Relaxed surfaces of BiTe2Sc3 (R-3m)

Miller indices refer to the conventional cell with roughly a = 4.2 Å, c = 30.5 Å. A slab's termination, or an adsorbate's site, needn't be the most stable one. Unless it was free, the lattice is the bulk crystal's, which may come from another functional.

A (01-12) slab with Te2 beyond the crystal's formula (6 Bi, 18 Sc and 14 Te atoms), relaxed in r2SCAN:
38
Lattice="4.2129 0 0 0 21.0623 0 0 0 28.7001" pbc="T T F"
Te 0 2.136 7.619
Sc 2.106 0.182 8.508
Bi 0 19.215 8.872
Sc 2.106 3.385 9.322
Sc 2.106 17.462 10.074
Te 0 15.466 10.518
Te 0 4.913 10.602
Te 2.106 11.802 11.01
Te 2.106 1.236 11.163
Sc 0 20.349 11.779
Sc 0 9.969 11.978
Bi 2.106 7.974 12.41
Sc 0 13.218 12.498
Sc 0 2.738 12.56
Bi 2.106 18.546 12.723
Sc 0 16.534 13.233
Sc 0 6.172 13.353
Te 2.106 4.112 14.091
Te 2.106 14.615 14.121
Te 0 0.548 14.579
Te 0 11.052 14.609
Sc 2.106 8.992 15.347
Sc 2.106 19.692 15.467
Bi 0 17.68 15.977
Sc 2.106 12.426 16.14
Sc 2.106 1.945 16.202
Bi 0 7.189 16.29
Sc 2.106 5.195 16.722
Sc 2.106 15.877 16.921
Te 0 13.928 17.537
Te 0 3.361 17.69
Te 2.106 10.25 18.098
Te 2.106 20.76 18.182
Sc 0 18.764 18.626
Sc 0 11.779 19.378
Bi 2.106 17.011 19.828
Sc 0 14.981 20.192
Te 2.106 13.028 21.081

A (01-12) slab (4 Bi, 12 Sc and 8 Te atoms), relaxed in r2SCAN:
24
Lattice="4.2129 0 0 0 10.5312 0 0 0 28.7001" pbc="T T F"
Te 0 2.168 7.491
Sc 2.106 0.252 8.467
Bi 0 8.735 8.78
Sc 2.106 3.399 9.111
Sc 2.106 7.036 9.962
Te 0 4.958 10.535
Te 2.106 1.33 11.112
Sc 0 9.86 11.7
Sc 0 2.773 12.581
Bi 2.106 8.028 12.647
Sc 0 6.058 13.301
Te 2.106 4.126 14.172
Te 0 0.506 14.528
Sc 2.106 9.106 15.399
Sc 2.106 1.86 16.119
Bi 0 7.135 16.053
Sc 2.106 5.304 17
Te 0 3.303 17.588
Te 2.106 10.206 18.165
Sc 0 8.128 18.738
Sc 0 1.233 19.589
Bi 2.106 6.429 19.921
Sc 0 4.38 20.233
Te 2.106 2.464 21.209

A (01-12) slab with Sc2Te4 beyond the crystal's formula (6 Bi, 20 Sc and 16 Te atoms), relaxed in r2SCAN:
42
Lattice="8.4258 0 0 0 10.5312 0 0 0 29.0993" pbc="T T F"
Sc 0 4.546 8.331
Te 2.276 5.741 9.087
Te 6.15 5.741 9.087
Te 4.213 2.071 9.442
Te 0 2.034 9.454
Sc 2.189 0.226 10.457
Sc 6.237 0.226 10.457
Bi 0 8.834 10.788
Bi 4.213 8.755 10.853
Sc 2.167 3.543 11.003
Sc 6.259 3.543 11.003
Sc 2.067 6.962 11.73
Sc 6.358 6.962 11.73
Te 0 4.929 12.586
Te 4.213 4.987 12.608
Te 2.107 1.367 13.044
Te 6.319 1.367 13.044
Sc 0 9.88 13.692
Sc 4.213 9.891 13.718
Sc 4.213 2.747 14.512
Bi 2.106 8.003 14.55
Bi 6.319 8.003 14.55
Sc 0 2.728 14.587
Sc 0 6.115 15.381
Sc 4.213 6.126 15.407
Te 2.106 4.108 16.055
Te 6.32 4.108 16.055
Te 0 0.488 16.491
Te 4.213 0.546 16.514
Sc 2.146 9.045 17.37
Sc 6.28 9.045 17.37
Sc 2.046 1.932 18.096
Sc 6.379 1.932 18.096
Bi 0 7.251 18.247
Bi 4.213 7.173 18.312
Sc 2.024 5.249 18.643
Sc 6.402 5.249 18.643
Te 4.213 3.441 19.645
Te 0 3.405 19.657
Te 1.937 10.266 20.012
Te 6.489 10.266 20.012
Sc 4.213 0.929 20.768
